Relaxed surfaces of AgLuSe2 (Pnma)

Miller indices refer to the conventional cell with roughly a = 13.8 Å, b = 4.1 Å, c = 6.9 Å. A slab's termination, or an adsorbate's site, needn't be the most stable one. Unless it was free, the lattice is the bulk crystal's, which may come from another functional.

A (100) slab (4 Ag, 4 Lu and 8 Se atoms), relaxed in r2SCAN:
16
Lattice="4.1298 0 0 0 6.8992 0 0 0 28.2846" pbc="T T F"
Se 3.097 5.597 7.587
Lu 1.032 6.663 8.974
Ag 3.097 4.026 9.594
Se 3.097 1.484 10.065
Se 1.032 5.421 11.366
Ag 1.032 2.811 11.477
Lu 3.097 0.088 12.582
Se 1.032 1.504 13.744
Se 3.097 4.954 14.54
Lu 1.032 3.537 15.702
Ag 3.097 6.26 16.808
Se 3.097 1.972 16.919
Se 1.032 4.933 18.22
Ag 1.032 0.577 18.69
Lu 3.097 3.214 19.311
Se 1.032 2.148 20.698

A (100) slab (4 Ag, 4 Lu and 8 Se atoms), relaxed in r2SCAN:
16
Lattice="4.1298 0 0 0 6.8992 0 0 0 27.9103" pbc="T T F"
Se 1.032 5.852 7.324
Ag 1.032 3.736 8.645
Lu 3.097 6.706 8.892
Se 1.032 1.543 9.913
Se 3.097 4.893 10.942
Lu 1.032 3.333 12.012
Ag 3.097 6.353 13.084
Se 3.097 2.025 13.429
Se 1.032 4.874 14.481
Ag 1.032 0.546 14.827
Lu 3.097 3.566 15.898
Se 1.032 2.006 16.968
Se 3.097 5.356 17.997
Lu 1.032 0.193 19.018
Ag 3.097 3.163 19.265
Se 3.097 1.047 20.586

A (011) slab (12 Ag, 12 Lu and 24 Se atoms), relaxed in r2SCAN with the first 20 atoms held:
48
Lattice="8.0408 0 0 0 13.7643 0 0 0 26.205" pbc="T T F"
Se 4.469 9.963 11.163
Se 0.448 10.683 11.163
Se 5.028 3.081 11.498
Se 1.007 3.801 11.498
Ag 5.707 7.789 11.905
Ag 1.687 12.857 11.905
Lu 2.21 8.762 12.218
Lu 6.23 11.884 12.218
Se 7.478 0.547 12.965
Se 3.458 6.335 12.965
Se 7.938 7.429 13.24
Se 3.917 13.217 13.24
Lu 5.166 1.88 13.987
Lu 1.145 5.002 13.987
Ag 1.668 0.907 14.3
Ag 5.688 5.975 14.3
Se 2.348 9.963 14.707
Se 6.368 10.683 14.707
Se 2.906 3.081 15.041
Se 6.927 3.801 15.041
Se 6.497 10.005 7.568
Se 2.476 10.641 7.568
Lu 4.295 8.944 8.698
Lu 0.275 11.702 8.698
Ag 7.685 8.241 8.956
Ag 3.664 12.406 8.956
Se 1.418 0.515 9.272
Se 5.438 6.367 9.272
Se 1.977 7.396 9.704
Se 5.997 13.251 9.704
Ag 3.62 1.075 10.536
Ag 7.641 5.807 10.536
Lu 7.359 1.705 10.599
Lu 3.339 5.177 10.599
Lu 0.016 8.587 15.606
Lu 4.037 12.059 15.606
Ag 3.755 7.957 15.669
Ag 7.775 12.689 15.669
Se 5.398 0.514 16.501
Se 1.378 6.368 16.501
Se 5.958 7.398 16.933
Se 1.937 13.249 16.933
Ag 7.731 1.358 17.249
Ag 3.711 5.524 17.249
Lu 3.08 2.062 17.507
Lu 7.1 4.82 17.507
Se 0.878 3.123 18.637
Se 4.899 3.759 18.637
